Relaxed crystal structures

Ba2MnTcO6 (P63mc), relaxed in r2SCAN:
{"group": "P6_3mc", "cell": {"a": 5.713, "c": 9.43}, "sites": [["Ba", "2a", 0, 0, 0], ["Ba", "2b", "1/3", "2/3", 0.2376], ["Mn", "2b", "1/3", "2/3", 0.5974], ["Tc", "2b", "1/3", "2/3", 0.8726], ["O", "6c", 0.5046, 0.4954, -0.0123], ["O", "6c", 0.1847, 0.8153, 0.7287]]}

Ba2CrOsO6 (P63mc), relaxed in PBE+U:
{"group": "P6_3mc", "cell": {"a": 5.781, "c": 9.57}, "sites": [["Ba", "2a", 0, 0, 0], ["Ba", "2b", "1/3", "2/3", 0.2398], ["Cr", "2b", "1/3", "2/3", 0.5996], ["Os", "2b", "1/3", "2/3", 0.8729], ["O", "6c", 0.4982, 0.5018, -0.0127], ["O", "6c", 0.1825, 0.8175, 0.7376]]}
